Relaxed structures from a DFT study of the reaction Si2H6(g) → Si2H5* + H* (dissociative adsorption) at the two atoms of one dimer (bare Si and bare Si) on clean Si(001)-2×1, with one Ga atom in the nearest like top site that isn't bonded to the site

They can include metastable forms and reference structures, such as a clean host or a free molecule. Learned potentials proposed many of the starting structures, and made any amorphous part.

A slab (GaH38Si113, net moment 1 μB), relaxed in r2SCAN+rVV10 with the first 64 atoms held:
152
Lattice="15.3748 0 0 0 15.3748 0 0 0 27.5" pbc="T T F"
H 1.922 0.789 6
H 5.766 0.789 6
H 9.609 0.789 6
H 13.453 0.789 6
H 1.922 3.055 6
H 5.766 3.055 6
H 9.609 3.055 6
H 13.453 3.055 6
H 1.922 4.633 6
H 5.766 4.633 6
H 9.609 4.633 6
H 13.453 4.633 6
H 1.922 6.899 6
H 5.766 6.899 6
H 9.609 6.899 6
H 13.453 6.899 6
H 1.922 8.476 6
H 5.766 8.476 6
H 9.609 8.476 6
H 13.453 8.476 6
H 1.922 10.742 6
H 5.766 10.742 6
H 9.609 10.742 6
H 13.453 10.742 6
H 1.922 12.32 6
H 5.766 12.32 6
H 9.609 12.32 6
H 13.453 12.32 6
H 1.922 14.586 6
H 5.766 14.586 6
H 9.609 14.586 6
H 13.453 14.586 6
Si 1.922 1.922 6.968
Si 5.766 1.922 6.968
Si 9.609 1.922 6.968
Si 13.453 1.922 6.968
Si 1.922 5.766 6.968
Si 5.766 5.766 6.968
Si 9.609 5.766 6.968
Si 13.453 5.766 6.968
Si 1.922 9.609 6.968
Si 5.766 9.609 6.968
Si 9.609 9.609 6.968
Si 13.453 9.609 6.968
Si 1.922 13.453 6.968
Si 5.766 13.453 6.968
Si 9.609 13.453 6.968
Si 13.453 13.453 6.968
Si 0 1.922 8.327
Si 3.844 1.922 8.327
Si 7.687 1.922 8.327
Si 11.531 1.922 8.327
Si 0 5.766 8.327
Si 3.844 5.766 8.327
Si 7.687 5.766 8.327
Si 11.531 5.766 8.327
Si 0 9.609 8.327
Si 3.844 9.609 8.327
Si 7.687 9.609 8.327
Si 11.531 9.609 8.327
Si 0 13.453 8.327
Si 3.844 13.453 8.327
Si 7.687 13.453 8.327
Si 11.531 13.453 8.327
Si 7.674 0 9.692
Si 11.582 0.002 9.691
Si 3.874 3.845 9.691
Si 7.644 3.846 9.696
Si 11.555 3.842 9.686
Si 15.324 3.843 9.679
Si 3.899 7.691 9.671
Si 7.656 7.686 9.685
Si 11.566 7.683 9.69
Si 15.357 7.689 9.68
Si 3.873 11.532 9.686
Si 7.627 11.531 9.684
Si 11.552 11.536 9.677
Si 15.324 11.533 9.677
Si 3.894 15.368 9.671
Si 15.353 15.372 9.683
Si 1.902 3.847 10.943
Si 1.951 7.687 10.935
Si 1.904 11.535 10.937
Si 9.589 11.541 10.935
Si 1.946 15.372 10.94
Si 9.636 0.021 10.976
Si 9.603 3.847 10.967
Si 9.609 7.676 10.966
Si 13.44 3.835 11.131
Si 5.77 7.701 11.13
Si 13.469 7.688 11.119
Si 13.434 11.542 11.121
Si 5.774 15.353 11.117
Si 13.477 15.371 11.138
Si 5.755 3.853 11.156
Si 5.745 11.519 11.155
Si 1.918 1.92 12.263
Si 9.632 1.946 12.322
Si 1.92 5.769 12.266
Si 9.561 5.756 12.319
Si 1.936 9.614 12.251
Si 9.548 9.62 12.256
Si 1.919 13.452 12.27
Si 9.604 13.454 12.287
Si 5.726 1.889 12.509
Si 13.459 1.913 12.544
Si 5.743 5.797 12.548
Si 13.477 5.772 12.518
Si 13.477 9.616 12.507
Si 13.455 13.447 12.549
Si 5.776 9.602 12.572
Si 5.76 13.448 12.553
Si 11.445 9.621 13.743
Si 0.128 9.712 13.75
Si 3.725 1.81 13.797
Si 7.718 1.853 13.777
Si 11.459 1.86 13.823
Si 0.106 2.023 13.795
Si 0.117 5.666 13.781
Si 11.472 5.71 13.78
Si 3.723 5.902 13.809
Si 7.732 5.906 13.838
Si 3.734 9.486 13.808
Si 7.815 9.63 13.827
Si 0.102 13.336 13.808
Si 7.777 13.309 13.828
Si 3.731 13.552 13.808
Si 11.435 13.554 13.819
Si 2.861 3.858 14.516
Si 10.442 7.669 14.521
Si 2.844 11.515 14.526
Si 10.455 11.571 14.542
Si 8.728 15.295 14.515
Si 0.986 15.368 14.537
Ga 8.541 3.868 14.717
Si 0.919 7.693 14.652
Si 10.936 3.808 15.016
Si 10.941 0.009 15.243
Si 0.636 3.847 15.233
Si 8.246 7.754 15.22
Si 0.616 11.503 15.244
Si 3.217 7.695 15.315
Si 8.251 11.485 15.257
Si 3.208 15.372 15.259
H 15.343 7.937 16.149
H 12.08 7.154 16.859
H 12.531 9.471 17.42
Si 15.081 7.633 17.64
H 0.098 6.22 17.837
Si 12.785 8.062 17.804
H 0.589 8.56 18.38
H 12.31 7.811 19.186

A slab (GaH38Si113, net moment 1 μB), relaxed in r2SCAN+rVV10 with the first 64 atoms held:
152
Lattice="15.3748 0 0 0 15.3748 0 0 0 27.5" pbc="T T F"
H 1.922 0.789 6
H 5.766 0.789 6
H 9.609 0.789 6
H 13.453 0.789 6
H 1.922 3.055 6
H 5.766 3.055 6
H 9.609 3.055 6
H 13.453 3.055 6
H 1.922 4.633 6
H 5.766 4.633 6
H 9.609 4.633 6
H 13.453 4.633 6
H 1.922 6.899 6
H 5.766 6.899 6
H 9.609 6.899 6
H 13.453 6.899 6
H 1.922 8.476 6
H 5.766 8.476 6
H 9.609 8.476 6
H 13.453 8.476 6
H 1.922 10.742 6
H 5.766 10.742 6
H 9.609 10.742 6
H 13.453 10.742 6
H 1.922 12.32 6
H 5.766 12.32 6
H 9.609 12.32 6
H 13.453 12.32 6
H 1.922 14.586 6
H 5.766 14.586 6
H 9.609 14.586 6
H 13.453 14.586 6
Si 1.922 1.922 6.968
Si 5.766 1.922 6.968
Si 9.609 1.922 6.968
Si 13.453 1.922 6.968
Si 1.922 5.766 6.968
Si 5.766 5.766 6.968
Si 9.609 5.766 6.968
Si 13.453 5.766 6.968
Si 1.922 9.609 6.968
Si 5.766 9.609 6.968
Si 9.609 9.609 6.968
Si 13.453 9.609 6.968
Si 1.922 13.453 6.968
Si 5.766 13.453 6.968
Si 9.609 13.453 6.968
Si 13.453 13.453 6.968
Si 0 1.922 8.327
Si 3.844 1.922 8.327
Si 7.687 1.922 8.327
Si 11.531 1.922 8.327
Si 0 5.766 8.327
Si 3.844 5.766 8.327
Si 7.687 5.766 8.327
Si 11.531 5.766 8.327
Si 0 9.609 8.327
Si 3.844 9.609 8.327
Si 7.687 9.609 8.327
Si 11.531 9.609 8.327
Si 0 13.453 8.327
Si 3.844 13.453 8.327
Si 7.687 13.453 8.327
Si 11.531 13.453 8.327
Si 7.673 -0.001 9.689
Si 11.584 0.002 9.689
Si 3.865 3.843 9.688
Si 7.643 3.844 9.693
Si 11.552 3.843 9.688
Si 15.32 3.843 9.679
Si 3.9 7.691 9.672
Si 7.67 7.685 9.69
Si 11.569 7.683 9.696
Si 15.355 7.689 9.681
Si 3.867 11.534 9.682
Si 7.626 11.532 9.681
Si 11.553 11.535 9.68
Si 15.322 11.533 9.677
Si 3.894 15.369 9.672
Si 15.356 15.372 9.681
Si 1.946 0.001 10.941
Si 1.897 3.849 10.945
Si 1.95 7.691 10.932
Si 1.902 11.536 10.937
Si 9.585 11.537 10.934
Si 9.634 0.015 10.968
Si 9.597 3.849 10.969
Si 9.619 7.672 10.986
Si 5.748 3.843 11.141
Si 13.439 3.837 11.135
Si 5.779 7.704 11.126
Si 13.473 7.69 11.129
Si 5.74 11.529 11.142
Si 13.436 11.539 11.126
Si 5.776 15.353 11.116
Si 13.482 15.371 11.134
Si 1.933 9.615 12.25
Si 1.916 1.923 12.267
Si 9.634 1.939 12.308
Si 9.59 5.749 12.336
Si 1.916 5.774 12.264
Si 9.576 9.622 12.267
Si 1.921 13.455 12.267
Si 9.606 13.451 12.28
Si 5.727 1.889 12.508
Si 13.463 1.91 12.54
Si 5.721 5.786 12.522
Si 13.481 5.77 12.531
Si 13.482 9.618 12.523
Si 13.459 13.45 12.545
Si 5.762 9.615 12.555
Si 5.762 13.45 12.552
Si 11.447 9.603 13.75
Si 3.727 1.809 13.798
Si 7.723 1.845 13.771
Si 11.458 1.844 13.807
Si 0.104 2.028 13.802
Si 0.123 5.677 13.788
Si 11.476 5.72 13.792
Si 7.703 5.805 13.806
Si 3.719 5.898 13.801
Si 3.732 9.49 13.801
Si 0.138 9.71 13.761
Si 7.795 9.737 13.8
Si 0.106 13.343 13.805
Si 7.782 13.311 13.824
Si 3.733 13.554 13.805
Si 11.438 13.56 13.809
Si 0.987 -0.001 14.539
Si 2.862 3.855 14.516
Si 2.846 11.519 14.523
Si 10.499 11.571 14.548
Si 8.74 15.292 14.509
Ga 8.608 3.822 14.73
Si 0.931 7.699 14.678
Si 8.458 7.747 14.797
Si 10.759 7.675 14.869
Si 10.993 3.793 15.013
Si 10.95 0.006 15.247
Si 0.64 3.856 15.237
Si 0.624 11.513 15.243
Si 3.245 7.695 15.311
Si 8.284 11.521 15.288
Si 3.21 15.372 15.258
H 13.621 8.97 16.234
H 0.295 7.672 16.358
H 13.057 5.331 16.499
Si 14.402 8.105 17.147
Si 13.339 6.107 17.73
H 14.961 8.893 18.27
H 12.07 6.449 18.421
H 14.226 5.342 18.637

A slab (GaH38Si113, net moment 1 μB), relaxed in r2SCAN+rVV10 with the first 64 atoms held:
152
Lattice="15.3748 0 0 0 15.3748 0 0 0 27.5" pbc="T T F"
H 1.922 0.789 6
H 5.766 0.789 6
H 9.609 0.789 6
H 13.453 0.789 6
H 1.922 3.055 6
H 5.766 3.055 6
H 9.609 3.055 6
H 13.453 3.055 6
H 1.922 4.633 6
H 5.766 4.633 6
H 9.609 4.633 6
H 13.453 4.633 6
H 1.922 6.899 6
H 5.766 6.899 6
H 9.609 6.899 6
H 13.453 6.899 6
H 1.922 8.476 6
H 5.766 8.476 6
H 9.609 8.476 6
H 13.453 8.476 6
H 1.922 10.742 6
H 5.766 10.742 6
H 9.609 10.742 6
H 13.453 10.742 6
H 1.922 12.32 6
H 5.766 12.32 6
H 9.609 12.32 6
H 13.453 12.32 6
H 1.922 14.586 6
H 5.766 14.586 6
H 9.609 14.586 6
H 13.453 14.586 6
Si 1.922 1.922 6.968
Si 5.766 1.922 6.968
Si 9.609 1.922 6.968
Si 13.453 1.922 6.968
Si 1.922 5.766 6.968
Si 5.766 5.766 6.968
Si 9.609 5.766 6.968
Si 13.453 5.766 6.968
Si 1.922 9.609 6.968
Si 5.766 9.609 6.968
Si 9.609 9.609 6.968
Si 13.453 9.609 6.968
Si 1.922 13.453 6.968
Si 5.766 13.453 6.968
Si 9.609 13.453 6.968
Si 13.453 13.453 6.968
Si 0 1.922 8.327
Si 3.844 1.922 8.327
Si 7.687 1.922 8.327
Si 11.531 1.922 8.327
Si 0 5.766 8.327
Si 3.844 5.766 8.327
Si 7.687 5.766 8.327
Si 11.531 5.766 8.327
Si 0 9.609 8.327
Si 3.844 9.609 8.327
Si 7.687 9.609 8.327
Si 11.531 9.609 8.327
Si 0 13.453 8.327
Si 3.844 13.453 8.327
Si 7.687 13.453 8.327
Si 11.531 13.453 8.327
Si 7.674 0 9.689
Si 11.584 0.002 9.69
Si 3.868 3.842 9.685
Si 7.64 3.844 9.689
Si 11.553 3.844 9.689
Si 15.318 3.844 9.681
Si 3.899 7.693 9.67
Si 7.675 7.687 9.688
Si 11.585 7.685 9.689
Si 15.359 7.69 9.68
Si 3.859 11.531 9.687
Si 7.62 11.532 9.68
Si 11.548 11.53 9.687
Si 15.315 11.531 9.681
Si 3.896 15.369 9.673
Si 15.357 15.372 9.68
Si 1.9 3.843 10.94
Si 1.952 7.689 10.935
Si 1.892 11.528 10.947
Si 9.573 11.53 10.938
Si 1.947 15.371 10.94
Si 9.634 0.013 10.971
Si 9.592 3.842 10.964
Si 9.634 7.675 10.968
Si 5.749 3.845 11.139
Si 13.437 3.845 11.14
Si 5.781 7.708 11.116
Si 13.484 7.692 11.131
Si 5.737 11.532 11.143
Si 13.43 11.53 11.138
Si 5.779 15.355 11.118
Si 13.484 15.369 11.133
Si 1.919 1.92 12.264
Si 9.636 1.938 12.316
Si 1.928 5.766 12.255
Si 9.636 5.75 12.311
Si 1.923 9.605 12.268
Si 9.609 9.613 12.277
Si 9.607 13.447 12.277
Si 1.921 13.453 12.27
Si 5.732 1.894 12.511
Si 13.465 1.91 12.535
Si 5.728 5.796 12.511
Si 13.47 5.779 12.536
Si 13.465 9.61 12.544
Si 13.46 13.449 12.545
Si 5.762 9.612 12.551
Si 5.763 13.452 12.554
Si 3.73 1.811 13.795
Si 7.723 1.865 13.786
Si 11.467 1.855 13.812
Si 0.105 2.026 13.796
Si 0.131 5.677 13.765
Si 7.723 5.823 13.78
Si 11.465 5.829 13.802
Si 3.73 5.905 13.799
Si 3.736 9.495 13.803
Si 11.44 9.518 13.798
Si 0.122 9.703 13.789
Si 7.787 9.75 13.819
Si 0.106 13.343 13.808
Si 7.788 13.312 13.82
Si 11.436 13.547 13.801
Si 3.734 13.56 13.806
Si 0.99 -0.001 14.539
Si 2.872 3.86 14.51
Si 8.734 7.763 14.514
Si 2.853 11.524 14.527
Si 10.543 11.532 14.545
Si 8.736 15.3 14.512
Ga 8.658 3.845 14.704
Si 0.927 7.686 14.697
Si 11.032 3.844 14.973
Si 10.947 0.003 15.234
Si 0.646 3.858 15.222
Si 10.952 7.683 15.224
Si 0.631 11.518 15.247
Si 3.214 0.002 15.262
Si 3.249 7.701 15.308
Si 8.317 11.531 15.292
H 0.016 7.738 16.221
H 13.145 5.294 16.373
H 1.396 6.316 17.636
Si 0.102 7.026 17.61
Si 13.59 5.642 17.744
H 13.986 4.418 18.482
H 12.509 6.352 18.468
H 0.132 8.198 18.518

A slab (GaH32Si111, net moment 1 μB), relaxed in r2SCAN+rVV10 with the first 64 atoms held:
144
Lattice="15.3748 0 0 0 15.3748 0 0 0 27.5" pbc="T T F"
H 1.922 0.789 6
H 5.766 0.789 6
H 9.609 0.789 6
H 13.453 0.789 6
H 1.922 3.055 6
H 5.766 3.055 6
H 9.609 3.055 6
H 13.453 3.055 6
H 1.922 4.633 6
H 5.766 4.633 6
H 9.609 4.633 6
H 13.453 4.633 6
H 1.922 6.899 6
H 5.766 6.899 6
H 9.609 6.899 6
H 13.453 6.899 6
H 1.922 8.476 6
H 5.766 8.476 6
H 9.609 8.476 6
H 13.453 8.476 6
H 1.922 10.742 6
H 5.766 10.742 6
H 9.609 10.742 6
H 13.453 10.742 6
H 1.922 12.32 6
H 5.766 12.32 6
H 9.609 12.32 6
H 13.453 12.32 6
H 1.922 14.586 6
H 5.766 14.586 6
H 9.609 14.586 6
H 13.453 14.586 6
Si 1.922 1.922 6.968
Si 5.766 1.922 6.968
Si 9.609 1.922 6.968
Si 13.453 1.922 6.968
Si 1.922 5.766 6.968
Si 5.766 5.766 6.968
Si 9.609 5.766 6.968
Si 13.453 5.766 6.968
Si 1.922 9.609 6.968
Si 5.766 9.609 6.968
Si 9.609 9.609 6.968
Si 13.453 9.609 6.968
Si 1.922 13.453 6.968
Si 5.766 13.453 6.968
Si 9.609 13.453 6.968
Si 13.453 13.453 6.968
Si 0 1.922 8.327
Si 3.844 1.922 8.327
Si 7.687 1.922 8.327
Si 11.531 1.922 8.327
Si 0 5.766 8.327
Si 3.844 5.766 8.327
Si 7.687 5.766 8.327
Si 11.531 5.766 8.327
Si 0 9.609 8.327
Si 3.844 9.609 8.327
Si 7.687 9.609 8.327
Si 11.531 9.609 8.327
Si 0 13.453 8.327
Si 3.844 13.453 8.327
Si 7.687 13.453 8.327
Si 11.531 13.453 8.327
Si 7.676 0.001 9.689
Si 11.585 0.002 9.69
Si 3.866 3.844 9.686
Si 7.641 3.844 9.69
Si 11.551 3.844 9.689
Si 15.313 3.844 9.679
Si 3.899 7.693 9.672
Si 7.676 7.687 9.689
Si 11.585 7.685 9.69
Si 15.357 7.69 9.68
Si 3.858 11.531 9.686
Si 7.62 11.531 9.68
Si 11.546 11.531 9.686
Si 15.311 11.531 9.68
Si 3.899 15.369 9.672
Si 15.357 15.372 9.68
Si 1.894 3.843 10.937
Si 1.95 7.69 10.936
Si 1.889 11.53 10.941
Si 9.573 11.531 10.937
Si 1.95 15.371 10.936
Si 9.635 0.014 10.972
Si 9.592 3.844 10.966
Si 9.636 7.674 10.972
Si 5.749 3.843 11.139
Si 13.434 3.844 11.141
Si 5.782 7.705 11.118
Si 13.484 7.693 11.133
Si 5.736 11.531 11.142
Si 13.427 11.531 11.138
Si 5.782 15.357 11.118
Si 13.484 15.369 11.133
Si 1.922 1.919 12.26
Si 9.638 1.939 12.318
Si 9.639 5.749 12.317
Si 1.922 5.768 12.26
Si 1.925 9.608 12.267
Si 9.607 9.616 12.277
Si 9.607 13.447 12.276
Si 1.924 13.453 12.267
Si 5.736 1.895 12.514
Si 13.466 1.909 12.536
Si 5.736 5.792 12.514
Si 13.466 5.778 12.536
Si 13.459 9.613 12.546
Si 13.459 13.449 12.546
Si 5.766 9.611 12.55
Si 5.766 13.451 12.551
Si 3.732 1.805 13.794
Si 7.728 1.87 13.79
Si 11.468 1.857 13.814
Si 0.11 2.025 13.792
Si 0.111 5.661 13.792
Si 7.727 5.816 13.789
Si 11.468 5.831 13.814
Si 3.732 5.884 13.794
Si 3.739 9.502 13.804
Si 11.435 9.52 13.803
Si 0.11 9.716 13.804
Si 7.788 9.749 13.819
Si 0.11 13.345 13.803
Si 7.788 13.313 13.818
Si 11.434 13.544 13.802
Si 3.739 13.561 13.804
Si 0.995 -0.001 14.536
Si 2.863 3.844 14.521
Si 0.995 7.687 14.536
Si 8.735 7.761 14.512
Si 2.859 11.531 14.539
Si 10.533 11.532 14.547
Si 8.736 15.3 14.512
Ga 8.673 3.843 14.717
Si 11.049 3.844 14.987
Si 10.946 0.002 15.232
Si 0.64 3.843 15.243
Si 10.945 7.686 15.23
Si 3.219 -0.001 15.265
Si 3.219 7.689 15.266
Si 0.635 11.53 15.26
Si 8.305 11.531 15.294

A slab (GaH40Si113, net moment 1 μB), relaxed in r2SCAN+rVV10 with the first 64 atoms held:
154
Lattice="15.3748 0 0 0 15.3748 0 0 0 27.5" pbc="T T F"
H 1.922 0.789 6
H 5.766 0.789 6
H 9.609 0.789 6
H 13.453 0.789 6
H 1.922 3.055 6
H 5.766 3.055 6
H 9.609 3.055 6
H 13.453 3.055 6
H 1.922 4.633 6
H 5.766 4.633 6
H 9.609 4.633 6
H 13.453 4.633 6
H 1.922 6.899 6
H 5.766 6.899 6
H 9.609 6.899 6
H 13.453 6.899 6
H 1.922 8.476 6
H 5.766 8.476 6
H 9.609 8.476 6
H 13.453 8.476 6
H 1.922 10.742 6
H 5.766 10.742 6
H 9.609 10.742 6
H 13.453 10.742 6
H 1.922 12.32 6
H 5.766 12.32 6
H 9.609 12.32 6
H 13.453 12.32 6
H 1.922 14.586 6
H 5.766 14.586 6
H 9.609 14.586 6
H 13.453 14.586 6
Si 1.922 1.922 6.968
Si 5.766 1.922 6.968
Si 9.609 1.922 6.968
Si 13.453 1.922 6.968
Si 1.922 5.766 6.968
Si 5.766 5.766 6.968
Si 9.609 5.766 6.968
Si 13.453 5.766 6.968
Si 1.922 9.609 6.968
Si 5.766 9.609 6.968
Si 9.609 9.609 6.968
Si 13.453 9.609 6.968
Si 1.922 13.453 6.968
Si 5.766 13.453 6.968
Si 9.609 13.453 6.968
Si 13.453 13.453 6.968
Si 0 1.922 8.327
Si 3.844 1.922 8.327
Si 7.687 1.922 8.327
Si 11.531 1.922 8.327
Si 0 5.766 8.327
Si 3.844 5.766 8.327
Si 7.687 5.766 8.327
Si 11.531 5.766 8.327
Si 0 9.609 8.327
Si 3.844 9.609 8.327
Si 7.687 9.609 8.327
Si 11.531 9.609 8.327
Si 0 13.453 8.327
Si 3.844 13.453 8.327
Si 7.687 13.453 8.327
Si 11.531 13.453 8.327
Si 11.585 0 9.696
Si 15.361 -0.001 9.68
Si 3.864 3.844 9.689
Si 7.64 3.846 9.693
Si 11.557 3.844 9.694
Si 15.333 3.843 9.685
Si 3.872 7.689 9.675
Si 7.652 7.683 9.681
Si 11.578 7.685 9.689
Si 15.364 7.687 9.675
Si 3.856 11.531 9.682
Si 7.622 11.534 9.675
Si 11.566 11.533 9.677
Si 15.34 11.535 9.679
Si 3.878 15.372 9.673
Si 7.675 15.373 9.696
Si 9.589 11.533 10.913
Si 1.938 0.001 10.96
Si 9.637 0.011 10.99
Si 1.907 3.844 10.962
Si 9.594 3.849 10.97
Si 1.934 7.688 10.964
Si 9.611 7.658 10.953
Si 1.907 11.532 10.966
Si 13.487 0.004 11.132
Si 5.75 3.847 11.143
Si 13.445 3.84 11.138
Si 5.759 7.688 11.109
Si 13.486 7.682 11.115
Si 5.737 11.53 11.13
Si 13.451 11.545 11.121
Si 5.769 15.371 11.106
Si 9.568 9.613 12.214
Si 1.922 1.922 12.279
Si 9.645 1.942 12.327
Si 1.922 5.765 12.281
Si 9.608 5.758 12.324
Si 1.922 9.609 12.283
Si 9.633 13.421 12.287
Si 1.928 13.456 12.279
Si 5.721 1.9 12.515
Si 13.481 1.912 12.545
Si 5.73 5.786 12.527
Si 13.494 5.776 12.529
Si 5.721 9.603 12.518
Si 13.515 9.612 12.495
Si 5.722 13.461 12.518
Si 13.496 13.459 12.538
Si 11.44 9.566 13.632
Si 7.768 9.61 13.728
Si 3.726 1.814 13.803
Si 7.721 1.887 13.788
Si 11.472 1.876 13.817
Si 0.119 2.024 13.804
Si 0.12 5.663 13.806
Si 7.735 5.835 13.793
Si 11.477 5.758 13.781
Si 3.727 5.876 13.804
Si 3.728 9.501 13.806
Si 0.12 9.712 13.812
Si 0.128 13.359 13.809
Si 7.752 13.413 13.759
Si 3.73 13.568 13.808
Si 11.47 13.571 13.797
Si 0.994 0.007 14.53
Si 2.871 3.846 14.516
Si 0.983 7.685 14.532
Si 2.889 11.534 14.521
Si 8.768 15.348 14.518
Si 10.757 11.529 14.693
Ga 8.623 3.859 14.753
Si 10.814 7.713 14.948
Si 8.405 7.738 14.98
Si 8.377 11.506 14.957
Si 11.029 3.831 15.053
Si 10.972 0.014 15.242
Si 0.668 11.538 15.248
Si 3.215 0.006 15.268
Si 0.649 3.843 15.251
Si 3.208 7.688 15.264
H 13.467 10.838 16.34
H 11.569 3.863 16.443
H 7.913 7.775 16.389
H 11.11 11.314 16.39
H 7.999 11.499 16.4
Si 11.724 8.186 17.056
Si 12.25 10.475 17.11
H 13.042 7.528 17.273
H 10.834 7.878 18.206
H 12.235 11.166 18.424

A slab (GaH38Si113, net moment 1 μB), relaxed in r2SCAN+rVV10 with the first 64 atoms held:
152
Lattice="15.3748 0 0 0 15.3748 0 0 0 27.5" pbc="T T F"
H 1.922 0.789 6
H 5.766 0.789 6
H 9.609 0.789 6
H 13.453 0.789 6
H 1.922 3.055 6
H 5.766 3.055 6
H 9.609 3.055 6
H 13.453 3.055 6
H 1.922 4.633 6
H 5.766 4.633 6
H 9.609 4.633 6
H 13.453 4.633 6
H 1.922 6.899 6
H 5.766 6.899 6
H 9.609 6.899 6
H 13.453 6.899 6
H 1.922 8.476 6
H 5.766 8.476 6
H 9.609 8.476 6
H 13.453 8.476 6
H 1.922 10.742 6
H 5.766 10.742 6
H 9.609 10.742 6
H 13.453 10.742 6
H 1.922 12.32 6
H 5.766 12.32 6
H 9.609 12.32 6
H 13.453 12.32 6
H 1.922 14.586 6
H 5.766 14.586 6
H 9.609 14.586 6
H 13.453 14.586 6
Si 1.922 1.922 6.968
Si 5.766 1.922 6.968
Si 9.609 1.922 6.968
Si 13.453 1.922 6.968
Si 1.922 5.766 6.968
Si 5.766 5.766 6.968
Si 9.609 5.766 6.968
Si 13.453 5.766 6.968
Si 1.922 9.609 6.968
Si 5.766 9.609 6.968
Si 9.609 9.609 6.968
Si 13.453 9.609 6.968
Si 1.922 13.453 6.968
Si 5.766 13.453 6.968
Si 9.609 13.453 6.968
Si 13.453 13.453 6.968
Si 0 1.922 8.327
Si 3.844 1.922 8.327
Si 7.687 1.922 8.327
Si 11.531 1.922 8.327
Si 0 5.766 8.327
Si 3.844 5.766 8.327
Si 7.687 5.766 8.327
Si 11.531 5.766 8.327
Si 0 9.609 8.327
Si 3.844 9.609 8.327
Si 7.687 9.609 8.327
Si 11.531 9.609 8.327
Si 0 13.453 8.327
Si 3.844 13.453 8.327
Si 7.687 13.453 8.327
Si 11.531 13.453 8.327
Si 7.684 0 9.695
Si 11.581 0.001 9.696
Si 3.871 3.844 9.688
Si 7.648 3.846 9.697
Si 11.549 3.844 9.692
Si 15.316 3.843 9.679
Si 3.895 7.691 9.672
Si 7.659 7.682 9.678
Si 11.576 7.684 9.688
Si 15.356 7.689 9.68
Si 3.863 11.531 9.685
Si 7.623 11.534 9.678
Si 11.548 11.535 9.68
Si 15.318 11.534 9.675
Si 3.901 15.369 9.671
Si 15.353 15.371 9.685
Si 1.896 3.842 10.936
Si 1.947 7.69 10.938
Si 1.893 11.531 10.939
Si 9.58 11.544 10.931
Si 1.951 15.372 10.935
Si 9.638 0.013 10.994
Si 9.599 3.854 10.986
Si 9.614 7.672 10.951
Si 5.754 3.844 11.146
Si 13.435 3.838 11.138
Si 5.774 7.699 11.118
Si 13.477 7.691 11.126
Si 5.739 11.527 11.141
Si 13.435 11.544 11.123
Si 5.784 15.354 11.116
Si 13.478 15.367 11.144
Si 9.55 9.615 12.219
Si 1.923 1.919 12.26
Si 9.638 1.945 12.335
Si 1.922 5.766 12.26
Si 9.604 5.77 12.321
Si 1.922 9.611 12.268
Si 9.617 13.441 12.301
Si 1.929 13.452 12.265
Si 5.74 1.889 12.512
Si 13.462 1.911 12.546
Si 5.749 5.79 12.526
Si 13.471 5.775 12.53
Si 5.778 9.605 12.543
Si 13.47 9.624 12.514
Si 5.781 13.449 12.547
Si 13.453 13.443 12.559
Si 11.396 9.597 13.663
Si 3.736 1.806 13.793
Si 7.725 1.845 13.796
Si 11.467 1.855 13.835
Si 0.111 2.026 13.793
Si 0.111 5.658 13.793
Si 7.743 5.847 13.801
Si 11.464 5.764 13.795
Si 3.735 5.881 13.791
Si 3.75 9.5 13.79
Si 0.104 9.723 13.803
Si 7.81 9.705 13.782
Si 0.114 13.347 13.8
Si 7.79 13.281 13.833
Si 11.427 13.519 13.828
Si 3.752 13.565 13.794
Si 0.997 0 14.534
Si 2.866 3.844 14.523
Si 0.985 7.69 14.53
Si 2.882 11.533 14.52
Si 8.73 15.273 14.516
Ga 8.596 3.842 14.727
Si 10.549 11.52 14.714
Si 10.985 3.823 15.014
Si 10.801 7.721 14.955
Si 8.392 7.768 14.972
Si 0.642 3.842 15.246
Si 0.664 11.537 15.25
Si 10.939 15.366 15.235
Si 3.209 7.693 15.251
Si 8.231 11.479 15.311
Si 3.222 15.372 15.259
H 13.475 10.781 16.319
H 7.908 7.77 16.385
H 11.149 11.339 16.398
Si 11.71 8.192 17.063
Si 12.249 10.478 17.1
H 13.026 7.522 17.266
H 10.829 7.869 18.215
H 12.309 11.135 18.431
